Relaxed surfaces of ZnAl2 (P-3m1)

Miller indices refer to the conventional cell with roughly a = 2.8 Å, c = 13.9 Å. A slab's termination, or an adsorbate's site, needn't be the most stable one. Unless it was free, the lattice is the bulk crystal's, which may come from another functional.

A (0001) slab with Cl added as an adsorbate (Al16ClZn8), relaxed in r2SCAN with the first 16 atoms held:
25
Lattice="5.6256 0 0 -2.8128 4.8719 0 0 0 25.3339" pbc="T T F"
Zn 0 1.624 5.695
Zn 2.813 1.624 5.695
Zn -1.406 4.06 5.695
Zn 1.406 4.06 5.695
Al 0 0 7.939
Al 2.813 0 7.939
Al -1.406 2.436 7.939
Al 1.406 2.436 7.939
Al 1.406 0.812 10.269
Al 4.219 0.812 10.269
Al 0 3.248 10.269
Al 2.813 3.248 10.269
Al 0 1.624 12.565
Al 2.813 1.624 12.565
Al -1.406 4.06 12.565
Al 1.406 4.06 12.565
Al 2.813 0 14.836
Al 0 0.02 14.97
Al -1.389 2.426 14.97
Al 1.389 2.426 14.97
Zn 2.813 3.248 17.069
Zn 1.503 0.756 17.214
Zn 4.122 0.756 17.214
Zn 0 3.36 17.214
Cl 0 1.624 19.033

A (0001) slab with Cl added as an adsorbate (Al16ClZn8), relaxed in r2SCAN with the first 16 atoms held:
25
Lattice="5.6256 0 0 -2.8128 4.8719 0 0 0 25.3339" pbc="T T F"
Zn 0 1.624 5.695
Zn 2.813 1.624 5.695
Zn -1.406 4.06 5.695
Zn 1.406 4.06 5.695
Al 0 0 7.939
Al 2.813 0 7.939
Al -1.406 2.436 7.939
Al 1.406 2.436 7.939
Al 1.406 0.812 10.269
Al 4.219 0.812 10.269
Al 0 3.248 10.269
Al 2.813 3.248 10.269
Al 0 1.624 12.565
Al 2.813 1.624 12.565
Al -1.406 4.06 12.565
Al 1.406 4.06 12.565
Al 2.813 0.009 14.904
Al 1.414 2.431 14.904
Al 4.211 2.431 14.904
Al 0 0 15.04
Zn 0 3.248 17.04
Zn 1.509 0.871 17.233
Zn 4.117 0.871 17.233
Zn 2.813 3.13 17.233
Cl 0 0 19.055

A (0001) slab with Cl added as an adsorbate (Al16ClZn8), relaxed in r2SCAN with the first 16 atoms held:
25
Lattice="5.6256 0 0 -2.8128 4.8719 0 0 0 25.3339" pbc="T T F"
Zn 0 1.624 5.695
Zn 2.813 1.624 5.695
Zn -1.406 4.06 5.695
Zn 1.406 4.06 5.695
Al 0 0 7.939
Al 2.813 0 7.939
Al -1.406 2.436 7.939
Al 1.406 2.436 7.939
Al 1.406 0.812 10.269
Al 4.219 0.812 10.269
Al 0 3.248 10.269
Al 2.813 3.248 10.269
Al 0 1.624 12.565
Al 2.813 1.624 12.565
Al -1.406 4.06 12.565
Al 1.406 4.06 12.565
Al 0.012 0.007 14.941
Al 2.8 0.007 14.941
Al -1.406 2.436 14.885
Al 1.406 2.422 14.941
Zn 4.219 0.814 17.113
Zn -0.001 3.247 17.113
Zn 2.814 3.247 17.113
Zn 1.406 0.812 17.27
Cl 1.406 0.812 19.474
